Relaxed structures from a DFT study of a Si vacancy near the interface of SiO2 on the polar faces of 4H-SiC

They can include metastable forms and reference structures, such as a clean host or a free molecule. Learned potentials proposed many of the starting structures, and made any amorphous part.

A periodic cell (C91H8O63Si119, charge -1, net moment 3 μB), relaxed in r2SCAN:
281
Lattice="11.0972 0 0 -0.4268 11.089 0 -0.8096 0.6209 25.9901" pbc="T T T"
C 4.064 4.633 0.501
C 4.934 1.632 0.644
C 3.172 7.622 0.618
C 7.962 1.039 0.73
C 1.888 2.382 0.749
C 0.974 5.299 0.717
C 6.158 6.861 0.691
C 8.277 9.026 0.692
C 2.318 10.558 0.75
C 10.851 0.109 0.753
C 10.015 3.052 0.775
C 7.035 3.888 0.775
C 9.184 6.065 0.806
C 0.183 8.288 0.79
C 5.302 9.813 0.774
Si 3.627 2.895 1.234
Si 2.755 5.851 1.169
Si 5.741 5.128 1.295
Si 7.854 7.32 1.347
Si 4.878 8.083 1.331
Si 1.895 8.814 1.338
Si 7.032 10.318 1.269
Si 1.46 0.662 1.374
Si 6.6 2.172 1.35
Si 0.608 3.578 1.38
Si 8.74 4.317 1.391
Si -0.222 6.583 1.426
Si 9.984 9.497 1.376
Si 4.033 11.039 1.362
Si 9.635 1.364 1.49
C 2.754 5.84 3.12
C 1.467 0.67 3.244
C 6.598 2.147 3.234
C 3.623 2.895 3.158
C 5.731 5.109 3.191
C 7.874 7.32 3.219
C 4.878 8.069 3.212
C 1.906 8.799 3.216
C 7.035 10.307 3.178
C 4.034 11.033 3.238
C 9.607 1.388 3.317
C 0.621 3.608 3.256
C 8.739 4.356 3.26
C -0.214 6.57 3.271
C 10.001 9.519 3.257
Si 5.313 3.384 3.842
Si 2.342 4.123 3.818
Si 4.451 6.339 3.821
Si 1.497 7.072 3.846
Si 6.595 8.57 3.833
Si 6.174 0.422 3.863
Si 3.18 1.174 3.858
Si 0.211 1.891 3.917
Si 8.306 2.629 3.894
Si 10.45 4.848 3.892
Si 7.443 5.599 3.856
Si 9.585 7.805 3.89
Si 3.602 9.302 3.865
Si 0.616 10.023 3.885
Si 8.732 10.745 3.909
C 5.315 3.38 5.742
C 2.347 4.124 5.731
C 7.432 5.596 5.747
C 4.455 6.339 5.726
C 1.5 7.067 5.743
C 9.548 7.649 5.712
C 6.587 8.563 5.732
C 0.78 10.073 5.716
C 8.613 10.858 5.729
C 6.156 0.415 5.755
C 3.184 1.183 5.76
C 0.203 1.9 5.791
C 8.301 2.644 5.773
C 10.454 4.843 5.77
C 3.615 9.294 5.759
Si 1.47 0.664 6.406
Si 9.589 1.384 6.391
Si 6.591 2.134 6.373
Si 3.617 2.893 6.383
Si 0.643 3.624 6.379
Si 8.731 4.371 6.37
Si 5.731 5.108 6.359
Si 2.764 5.843 6.378
Si -0.21 6.591 6.375
Si 7.869 7.341 6.367
Si 4.889 8.064 6.368
Si 1.897 8.792 6.393
Si 7.022 10.27 6.399
Si 4.027 11.024 6.386
C 5.727 5.113 8.246
C 7.859 7.334 8.243
C 1.481 0.676 8.296
C 9.579 1.4 8.264
C 6.583 2.129 8.261
C 3.616 2.889 8.287
C 0.648 3.63 8.262
C 8.733 4.365 8.252
C 2.762 5.842 8.281
C -0.207 6.581 8.252
C 4.888 8.063 8.269
C 1.911 8.795 8.284
C 7.008 10.281 8.292
C 4.031 11.021 8.288
C 10.011 9.54 8.439
Si 6.996 3.861 8.837
Si 9.165 6.124 8.827
Si 7.878 0.917 8.912
Si 4.884 1.652 8.935
Si 1.911 2.402 8.924
Si 10.04 3.111 8.851
Si 4.036 4.61 8.917
Si 1.054 5.349 8.911
Si 6.167 6.834 8.89
Si 3.189 7.568 8.916
Si 0.195 8.308 8.886
Si 8.301 9.052 8.889
Si 5.308 9.786 8.921
Si 2.326 10.523 8.914
Si -0.665 11.266 8.896
C 10.051 3.103 10.718
C 6.986 3.852 10.694
C 9.163 6.125 10.682
C 7.879 0.925 10.831
C 1.91 2.413 10.837
C 4.039 4.612 10.831
C 1.054 5.345 10.827
C 6.165 6.831 10.793
C 3.195 7.569 10.829
C 0.201 8.292 10.803
C 8.285 9.047 10.81
C 5.306 9.787 10.832
C 2.325 10.527 10.81
C -0.666 11.289 10.813
C 4.881 1.653 10.872
Si 8.734 4.362 11.109
Si 1.47 0.68 11.415
Si 5.772 5.096 11.395
Si -0.255 6.566 11.402
Si 7.881 7.306 11.395
Si 1.896 8.8 11.424
Si 10.013 9.547 11.386
Si 7.019 10.281 11.445
Si 9.589 1.431 11.455
Si 6.607 2.166 11.452
Si 3.602 2.904 11.502
Si 0.605 3.625 11.46
Si 2.765 5.846 11.459
Si 4.902 8.063 11.467
Si 4.019 11 11.48
C 8.738 4.343 12.837
C 1.478 0.681 13.279
C 5.815 5.083 13.282
C -0.285 6.536 13.312
C 7.9 7.274 13.299
C 1.879 8.8 13.305
C 10.016 9.563 13.271
C 7.019 10.284 13.34
C 9.583 1.458 13.443
C 6.619 2.18 13.393
C 0.565 3.629 13.422
C 2.783 5.862 13.371
C 4.919 8.058 13.418
C 4.019 10.984 13.409
C 3.583 2.923 13.472
Si 7.636 5.443 13.811
Si 8.355 2.882 13.892
Si 10.195 4.797 13.863
Si 4.553 6.302 13.932
Si 1.42 7.076 13.906
Si 9.597 7.821 13.856
Si 0.616 10.048 13.893
Si 8.73 10.781 13.936
Si 6.169 0.431 13.97
Si 3.164 1.15 13.971
Si 0.225 1.877 14.002
Si 5.347 3.415 13.97
Si 2.247 4.197 14.049
Si 6.662 8.531 13.974
Si 3.556 9.22 14.039
C 8.718 4.41 15.162
H 1.263 7.149 15.354
O 9.539 7.953 15.493
O 0.672 10.215 15.546
O 6.053 0.437 15.59
O 2.96 1.032 15.607
O 5.507 3.623 15.608
O 4.786 6.166 15.568
O 6.987 8.571 15.613
O 8.734 10.528 15.575
O 0.428 1.664 15.669
O 1.999 4.48 15.673
O 3.33 8.948 15.664
Si 8.487 9.016 16.139
Si 1.533 0.549 16.229
H 8.698 4.451 16.248
Si 5.185 4.915 16.529
Si 6.216 0.752 17.148
H 10.39 1.738 17.087
Si 2.401 5.133 17.107
O 2.443 6.75 17.112
Si 3.08 8.247 17.117
O 7.44 1.791 17.322
O 3.882 4.572 17.428
O 6.276 5.282 17.661
O 8.755 8.967 17.71
O 4.879 1.458 17.753
O 4.542 8.178 17.794
O 1.226 11.508 17.833
O 6.076 10.412 17.875
O 10.009 1.53 17.954
O 2.093 9.106 18.076
O 1.499 4.583 18.335
Si 8.601 2.155 18.386
O 8.722 3.777 18.524
Si 5.577 9.07 18.64
O 8.949 6.486 18.702
Si 8.391 7.993 18.941
Si 1.479 10.329 18.944
O 6.778 8.07 19.052
Si 4.554 2.217 19.151
O 2.991 2.603 19.288
Si 5.882 5.041 19.256
O 5.489 3.485 19.42
Si 8.701 5.081 19.487
O 0.063 10.02 19.65
Si 1.881 3.706 19.659
H 4.832 5.936 19.73
O 8.154 1.453 19.776
O 4.848 9.554 19.985
O 7.227 5.235 20.139
O 0.524 3 20.198
O 2.503 10.673 20.175
O 4.968 1.164 20.297
O 9.047 8.591 20.278
O 9.801 4.875 20.645
Si 4.056 10.767 20.678
Si 10.092 9.696 20.819
O 2.434 4.654 20.882
Si 8.664 1.169 21.279
Si -0.518 3.607 21.297
O 9.252 10.991 21.307
O 9.517 2.481 21.723
O 1.051 6.701 21.75
O -0.228 9.029 22.073
O 7.346 0.934 22.207
Si 1.653 5.253 22.18
O 4.52 10.668 22.227
O 0.41 4.222 22.497
Si 0.195 7.639 22.759
Si 5.622 11.526 23.073
O 9.965 6.797 23.196
O 2.534 5.516 23.509
O 5.219 1.575 23.828
O 1.146 7.916 24.042
O 8.84 4.456 24.085
O 4.103 3.7 24.218
O 9.765 2.03 24.309
O 5.081 5.99 24.303
O 3.938 8.181 24.258
O 6.676 8.248 24.27
O 2.384 10.114 24.324
O 8.709 10.377 24.321
O 6.163 10.653 24.303
O 0.001 11.24 24.323
O 2.625 1.58 24.359
Si 9.591 5.875 24.468
Si 3.681 5.176 24.613
Si 4.074 2.206 24.755
Si 5.321 7.513 24.819
Si 2.445 8.56 24.766
Si 7.319 9.67 24.836
Si 1.499 11.318 24.903
Si 9.634 11.625 24.885
Si 8.8 3.122 25.043
O 7.445 2.144 25.317
O -0.088 5.666 25.273
O 8.543 6.756 25.344
H 0.999 3.02 25.644
H 6.258 4.495 25.671
H -0.65 8.867 25.685
H 4.455 10.445 25.672

A periodic cell (C91H8O63Si119, charge -1, net moment 1 μB), relaxed in r2SCAN:
281
Lattice="11.0972 0 0 -0.4268 11.089 0 -0.8096 0.6209 25.9901" pbc="T T T"
C 4.011 4.618 0.508
C 3.123 7.615 0.643
C 7.933 1.022 0.747
C 4.9 1.617 0.652
C 6.092 6.842 0.663
C 8.236 9.007 0.692
C 10.814 0.08 0.781
C 1.849 2.354 0.778
C 9.986 3.023 0.794
C 6.994 3.87 0.77
C 0.925 5.289 0.754
C 9.136 6.047 0.795
C 0.14 8.265 0.83
C 5.279 9.803 0.797
C 2.284 10.54 0.78
Si 3.588 2.878 1.244
Si 2.705 5.843 1.193
Si 5.694 5.112 1.286
Si 7.788 7.292 1.304
Si 4.838 8.071 1.337
Si 7.014 10.304 1.293
Si 1.421 0.632 1.411
Si 6.567 2.157 1.353
Si 0.573 3.559 1.399
Si 8.704 4.296 1.382
Si 1.845 8.803 1.378
Si 9.936 9.464 1.406
Si 4.005 11.025 1.376
Si 9.604 1.337 1.518
Si -0.291 6.572 1.476
C 2.696 5.842 3.144
C 7.76 7.276 3.131
C 6.571 2.132 3.237
C 3.588 2.88 3.169
C 8.708 4.33 3.247
C 5.679 5.089 3.181
C 4.83 8.065 3.217
C 7.032 10.296 3.215
C 1.432 0.634 3.293
C 0.592 3.595 3.269
C -0.31 6.566 3.338
C 1.845 8.799 3.275
C 9.946 9.475 3.282
C 4.013 11.02 3.251
C 9.584 1.359 3.357
Si 5.285 3.37 3.841
Si 2.313 4.117 3.829
Si 7.401 5.571 3.819
Si 4.411 6.334 3.825
Si 6.559 8.548 3.834
Si 6.163 0.406 3.869
Si 3.16 1.158 3.867
Si 0.193 1.886 3.939
Si 8.28 2.611 3.893
Si 10.411 4.826 3.91
Si 1.413 7.066 3.89
Si 9.378 7.773 3.934
Si 3.562 9.294 3.878
Si 0.527 9.995 3.943
Si 8.745 10.709 3.961
C 5.329 3.385 5.741
C 2.348 4.128 5.739
C 7.491 5.589 5.7
C 4.442 6.349 5.725
C 6.656 8.542 5.716
C 6.214 0.391 5.758
C 3.195 1.165 5.767
C 0.219 1.9 5.81
C 8.305 2.6 5.772
C 10.449 4.79 5.775
C 1.397 7.075 5.78
C 3.568 9.299 5.767
C 0.44 10.028 5.882
C 8.901 10.672 5.884
Si 8.239 7.301 6.186
Si 5.766 5.14 6.341
Si 1.482 0.674 6.422
Si 9.611 1.392 6.406
Si 6.598 2.126 6.375
Si 3.627 2.901 6.385
Si 0.654 3.628 6.391
Si 8.737 4.343 6.361
Si 2.731 5.861 6.386
Si 4.922 8.069 6.355
Si 1.833 8.796 6.41
Si 7.089 10.228 6.397
Si 4.056 11.011 6.388
Si -0.358 6.531 6.473
C 10.119 9.925 6.563
C 10.056 9.61 8.103
C 8.754 4.371 8.246
C 5.767 5.135 8.227
C 7.944 7.367 8.161
C 1.511 0.695 8.305
C 9.601 1.417 8.272
C 6.602 2.138 8.259
C 3.642 2.903 8.287
C 0.672 3.642 8.273
C 2.786 5.853 8.283
C -0.16 6.568 8.326
C 4.916 8.079 8.252
C 1.931 8.808 8.288
C 7.04 10.292 8.283
C 4.059 11.03 8.287
Si 7.021 3.875 8.828
Si 9.191 6.14 8.816
Si 6.235 6.868 8.829
Si 8.351 9.066 8.826
Si 7.898 0.931 8.908
Si 4.907 1.664 8.934
Si 1.939 2.422 8.93
Si 10.063 3.131 8.855
Si 4.073 4.633 8.905
Si 1.094 5.355 8.937
Si 3.22 7.577 8.906
Si 0.21 8.326 8.853
Si 5.34 9.793 8.908
Si 2.356 10.536 8.914
Si -0.633 11.297 8.898
C 10.077 3.116 10.72
C 7.009 3.864 10.685
C 9.18 6.131 10.674
C 7.902 0.941 10.822
C 1.936 2.427 10.839
C 4.069 4.629 10.821
C 1.087 5.352 10.845
C 6.203 6.853 10.756
C 3.217 7.583 10.818
C 0.205 8.329 10.763
C 8.343 9.069 10.754
C 5.337 9.8 10.818
C 2.353 10.542 10.804
C -0.641 11.294 10.797
C 4.905 1.665 10.868
Si 8.755 4.373 11.103
Si 1.499 0.693 11.409
Si 9.611 1.445 11.447
Si 6.63 2.181 11.446
Si 5.803 5.118 11.376
Si -0.236 6.581 11.378
Si 7.914 7.324 11.363
Si 4.932 8.073 11.445
Si 1.915 8.816 11.403
Si 10.039 9.565 11.388
Si 7.054 10.293 11.417
Si 3.63 2.92 11.497
Si 0.631 3.638 11.467
Si 2.794 5.859 11.459
Si 4.049 11.012 11.473
C 8.76 4.355 12.83
C 1.498 0.694 13.271
C 5.84 5.102 13.268
C -0.263 6.555 13.292
C 7.924 7.295 13.272
C 1.897 8.811 13.285
C 10.038 9.578 13.264
C 7.046 10.294 13.317
C 9.605 1.47 13.435
C 6.642 2.193 13.386
C 0.586 3.641 13.423
C 2.809 5.876 13.37
C 4.942 8.07 13.4
C 4.041 10.995 13.4
C 3.607 2.937 13.467
Si 7.659 5.462 13.795
Si 9.617 7.834 13.841
Si 8.377 2.898 13.886
Si 10.217 4.814 13.852
Si 4.578 6.317 13.923
Si 1.44 7.089 13.892
Si 0.639 10.059 13.883
Si 8.751 10.794 13.927
Si 6.192 0.441 13.956
Si 3.186 1.162 13.964
Si 0.244 1.889 13.999
Si 5.372 3.432 13.96
Si 2.27 4.21 14.045
Si 6.684 8.543 13.952
Si 3.576 9.229 14.023
C 8.74 4.434 15.154
H 1.276 7.167 15.34
O 9.555 7.963 15.478
O 0.691 10.222 15.535
O 6.075 0.441 15.577
O 2.975 1.04 15.601
O 5.529 3.642 15.598
O 4.81 6.183 15.559
O 7.003 8.58 15.592
O 3.34 8.953 15.647
O 8.75 10.536 15.564
O 0.441 1.669 15.665
O 2.013 4.487 15.667
Si 8.501 9.023 16.124
Si 1.547 0.556 16.222
H 8.721 4.479 16.24
Si 5.201 4.93 16.521
Si 6.222 0.757 17.137
H 10.396 1.736 17.101
Si 2.413 5.142 17.101
O 2.45 6.758 17.099
Si 3.081 8.257 17.103
O 7.445 1.796 17.315
O 3.896 4.584 17.417
O 4.883 1.464 17.738
O 6.287 5.295 17.658
O 8.761 8.967 17.696
O 4.539 8.191 17.789
O 1.228 11.512 17.827
O 6.08 10.417 17.864
O 10.009 1.524 17.963
O 2.086 9.111 18.059
O 1.51 4.592 18.328
Si 8.6 2.156 18.387
O 8.723 3.777 18.517
Si 5.58 9.077 18.633
O 8.95 6.486 18.69
Si 8.392 7.993 18.926
Si 1.475 10.33 18.936
O 6.78 8.072 19.034
Si 4.557 2.223 19.138
Si 5.886 5.046 19.25
O 2.996 2.614 19.28
O 5.496 3.488 19.406
Si 8.702 5.083 19.479
Si 1.881 3.713 19.654
H 4.833 5.938 19.726
O 0.063 10.024 19.654
O 8.142 1.458 19.777
O 4.861 9.563 19.982
O 7.229 5.239 20.135
O 0.523 3.002 20.187
O 2.506 10.671 20.161
O 4.968 1.169 20.283
O 9.043 8.591 20.263
O 9.8 4.872 20.637
Si 4.057 10.772 20.668
Si 10.081 9.696 20.816
O 2.422 4.662 20.88
Si 8.65 1.169 21.281
Si -0.524 3.601 21.288
O 9.234 10.987 21.302
O 9.514 2.476 21.72
O 1.026 6.703 21.75
O -0.258 9.021 22.077
O 7.329 0.942 22.211
Si 1.631 5.255 22.177
O 4.502 10.68 22.221
O 0.398 4.214 22.491
Si 0.161 7.63 22.764
Si 5.601 11.534 23.075
O 9.941 6.769 23.196
O 2.494 5.518 23.514
O 5.19 1.577 23.834
O 8.821 4.436 24.109
O 1.094 7.912 24.058
O 4.041 3.685 24.223
O 3.873 8.156 24.248
O 9.741 2.004 24.324
O 5.035 5.97 24.292
O 6.621 8.241 24.269
O 8.675 10.357 24.33
O 6.133 10.651 24.3
O 2.588 1.558 24.378
O 2.353 10.102 24.351
O -0.033 11.21 24.352
Si 9.566 5.862 24.479
Si 3.633 5.165 24.618
Si 4.036 2.192 24.763
Si 5.262 7.497 24.803
Si 2.394 8.547 24.785
Si 7.278 9.658 24.838
Si 1.464 11.3 24.931
Si 9.599 11.599 24.909
Si 8.781 3.097 25.061
O 7.426 2.117 25.335
O -0.127 5.667 25.305
O 8.517 6.756 25.337
H 0.954 2.973 25.673
H 6.217 4.474 25.665
H -0.688 8.83 25.725
H 4.452 10.443 25.694

A periodic cell (C91H8O63Si119, net moment 4 μB), relaxed in r2SCAN:
281
Lattice="11.0972 0 0 -0.4268 11.089 0 -0.8096 0.6209 25.9901" pbc="T T T"
C 4.063 4.632 0.496
C 4.933 1.632 0.639
C 3.173 7.621 0.612
C 7.961 1.04 0.722
C 1.888 2.383 0.741
C 0.974 5.298 0.708
C 6.156 6.86 0.685
C 8.278 9.026 0.693
C 2.318 10.558 0.743
C 10.851 0.107 0.755
C 10.015 3.053 0.769
C 7.034 3.888 0.769
C 9.184 6.064 0.799
C 0.182 8.289 0.794
C 5.3 9.813 0.767
Si 3.627 2.897 1.224
Si 2.756 5.85 1.157
Si 6.597 2.173 1.34
Si 5.739 5.128 1.284
Si 7.851 7.317 1.334
Si 4.877 8.082 1.321
Si 1.899 8.814 1.325
Si 7.029 10.319 1.252
Si 1.462 0.663 1.361
Si 0.607 3.578 1.37
Si 8.739 4.316 1.38
Si -0.221 6.58 1.414
Si 9.983 9.498 1.376
Si 4.033 11.04 1.352
Si 9.634 1.367 1.478
C 2.753 5.84 3.116
C 1.47 0.674 3.236
C 6.597 2.149 3.229
C 3.622 2.897 3.154
C 5.73 5.109 3.187
C 7.87 7.316 3.21
C 4.879 8.069 3.207
C 1.911 8.798 3.209
C 7.029 10.308 3.169
C 4.033 11.034 3.233
C 9.606 1.393 3.309
C 0.622 3.607 3.251
C 8.738 4.357 3.255
C -0.212 6.564 3.263
C 10.002 9.518 3.28
Si 3.183 1.178 3.847
Si 5.312 3.385 3.835
Si 2.343 4.124 3.812
Si 7.439 5.595 3.846
Si 4.45 6.338 3.815
Si 1.498 7.07 3.837
Si 6.594 8.57 3.822
Si 6.171 0.425 3.853
Si 0.212 1.893 3.907
Si 8.302 2.632 3.883
Si 10.45 4.843 3.882
Si 9.58 7.786 3.864
Si 3.607 9.303 3.855
Si 0.634 10.029 3.859
Si 8.719 10.757 3.88
C 6.153 0.419 5.75
C 5.315 3.38 5.739
C 2.346 4.125 5.729
C 7.431 5.591 5.742
C 4.455 6.34 5.724
C 1.499 7.068 5.74
C 9.533 7.592 5.691
C 6.588 8.564 5.729
C 0.836 10.09 5.697
C 8.566 10.903 5.706
C 3.189 1.185 5.755
C 0.203 1.899 5.787
C 8.296 2.645 5.767
C 10.451 4.838 5.765
C 3.62 9.297 5.755
Si 1.48 0.687 6.414
Si 9.589 1.412 6.397
Si 6.587 2.137 6.375
Si 3.617 2.898 6.386
Si 0.647 3.626 6.381
Si 8.73 4.371 6.371
Si 5.725 5.107 6.361
Si 2.766 5.84 6.38
Si -0.196 6.571 6.38
Si 7.847 7.33 6.373
Si 4.888 8.06 6.37
Si 1.919 8.779 6.399
Si 6.993 10.269 6.406
Si 4.027 11.025 6.389
C 5.727 5.112 8.247
C 7.858 7.334 8.245
C 1.481 0.678 8.299
C 9.579 1.4 8.266
C 6.583 2.129 8.261
C 3.616 2.889 8.288
C 0.648 3.63 8.262
C 8.733 4.365 8.251
C 2.762 5.842 8.282
C -0.208 6.581 8.253
C 4.887 8.064 8.269
C 1.912 8.795 8.286
C 7.007 10.281 8.294
C 4.03 11.022 8.289
C 10.011 9.54 8.511
Si 6.995 3.861 8.843
Si 9.164 6.121 8.834
Si 7.876 0.92 8.921
Si 4.884 1.654 8.942
Si 1.914 2.407 8.933
Si 10.041 3.116 8.859
Si 4.036 4.61 8.924
Si 1.057 5.347 8.919
Si 6.162 6.831 8.898
Si 3.192 7.565 8.925
Si 0.212 8.291 8.91
Si 8.277 9.044 8.915
Si 5.303 9.786 8.93
Si 2.329 10.525 8.922
Si -0.659 11.29 8.923
C 10.051 3.103 10.722
C 6.986 3.852 10.696
C 9.162 6.125 10.686
C 7.879 0.926 10.835
C 1.91 2.414 10.84
C 4.039 4.612 10.833
C 1.053 5.345 10.83
C 6.165 6.831 10.796
C 3.195 7.57 10.832
C 0.201 8.293 10.814
C 8.285 9.047 10.822
C 5.306 9.787 10.835
C 2.325 10.527 10.813
C -0.666 11.29 10.825
C 4.88 1.653 10.874
Si 8.732 4.361 11.117
Si 1.475 0.682 11.427
Si 5.771 5.095 11.403
Si -0.257 6.562 11.415
Si 7.879 7.301 11.407
Si 1.9 8.802 11.436
Si 10.013 9.548 11.405
Si 9.586 1.435 11.47
Si 6.606 2.167 11.461
Si 3.603 2.905 11.511
Si 0.605 3.625 11.47
Si 2.765 5.847 11.468
Si 4.902 8.063 11.477
Si 7.016 10.284 11.457
Si 4.02 11.002 11.49
C 8.738 4.343 12.842
C 1.478 0.682 13.284
C 5.815 5.083 13.285
C -0.286 6.536 13.318
C 7.9 7.273 13.305
C 1.879 8.8 13.311
C 10.016 9.563 13.281
C 7.019 10.285 13.346
C 9.583 1.458 13.449
C 6.619 2.18 13.397
C 0.565 3.629 13.425
C 2.783 5.862 13.375
C 4.919 8.058 13.422
C 4.019 10.984 13.413
C 3.583 2.924 13.475
Si 7.635 5.441 13.819
Si 8.354 2.883 13.901
Si 10.194 4.796 13.871
Si 4.554 6.301 13.94
Si 1.421 7.076 13.915
Si 9.596 7.82 13.868
Si 0.617 10.049 13.904
Si 8.729 10.782 13.947
Si 6.167 0.432 13.98
Si 3.165 1.151 13.979
Si 0.226 1.878 14.011
Si 5.347 3.416 13.978
Si 6.661 8.531 13.983
Si 3.557 9.22 14.049
Si 2.247 4.198 14.058
C 8.717 4.41 15.168
H 1.261 7.15 15.362
O 9.538 7.954 15.5
O 6.05 0.437 15.596
O 2.961 1.032 15.612
O 5.509 3.625 15.612
O 4.79 6.165 15.571
O 6.987 8.571 15.617
O 0.672 10.218 15.552
O 8.734 10.527 15.582
O 0.432 1.666 15.673
O 1.994 4.482 15.676
O 3.328 8.946 15.667
Si 1.535 0.551 16.24
Si 8.486 9.017 16.151
H 8.697 4.451 16.254
Si 5.185 4.915 16.538
H 10.398 1.75 17.102
Si 2.398 5.133 17.114
O 2.442 6.75 17.112
Si 3.08 8.246 17.126
Si 6.219 0.749 17.157
O 7.444 1.788 17.319
O 3.879 4.569 17.428
O 6.276 5.283 17.668
O 8.755 8.969 17.719
O 4.882 1.454 17.76
O 4.544 8.176 17.796
O 1.228 11.51 17.841
O 6.081 10.407 17.876
O 10.01 1.528 17.961
O 2.093 9.108 18.079
O 1.496 4.579 18.338
Si 8.602 2.156 18.388
O 8.723 3.778 18.519
Si 5.579 9.067 18.645
O 8.951 6.486 18.703
Si 8.391 7.991 18.95
Si 1.479 10.328 18.951
O 6.779 8.067 19.057
Si 4.556 2.216 19.159
O 2.992 2.6 19.289
Si 5.885 5.04 19.265
O 5.49 3.484 19.424
Si 8.704 5.08 19.487
O 0.06 10.019 19.65
Si 1.881 3.701 19.661
H 4.835 5.936 19.738
O 8.15 1.457 19.779
O 4.847 9.554 19.986
O 7.232 5.233 20.144
O 0.527 2.994 20.204
O 2.501 10.67 20.183
O 4.967 1.163 20.306
O 9.047 8.589 20.286
O 9.806 4.873 20.643
Si 4.056 10.764 20.682
Si 10.09 9.698 20.82
O 2.434 4.652 20.882
Si 8.665 1.171 21.279
Si -0.517 3.605 21.298
O 9.252 10.993 21.309
O 9.516 2.482 21.729
O 1.053 6.705 21.747
O -0.227 9.036 22.076
O 7.349 0.932 22.212
Si 1.651 5.254 22.175
O 4.521 10.661 22.231
O 0.409 4.225 22.498
Si 0.195 7.643 22.751
Si 5.623 11.522 23.07
O 9.965 6.799 23.191
O 2.532 5.519 23.507
O 5.221 1.57 23.83
O 1.141 7.916 24.043
O 8.836 4.458 24.082
O 4.105 3.7 24.214
O 9.767 2.029 24.313
O 5.084 5.987 24.301
O 3.938 8.18 24.252
O 6.68 8.246 24.27
O 2.388 10.114 24.32
O 8.713 10.372 24.322
O 6.165 10.654 24.308
O 0.001 11.236 24.323
O 2.622 1.582 24.356
Si 9.594 5.875 24.457
Si 3.681 5.177 24.601
Si 4.074 2.205 24.745
Si 5.322 7.511 24.808
Si 2.444 8.559 24.754
Si 7.321 9.668 24.83
Si 1.501 11.317 24.892
Si 9.634 11.622 24.879
Si 8.799 3.124 25.033
O 7.443 2.146 25.314
O -0.088 5.658 25.268
O 8.551 6.76 25.34
H 1.001 3.023 25.636
H 6.256 4.495 25.665
H -0.659 8.875 25.688
H 4.45 10.443 25.665
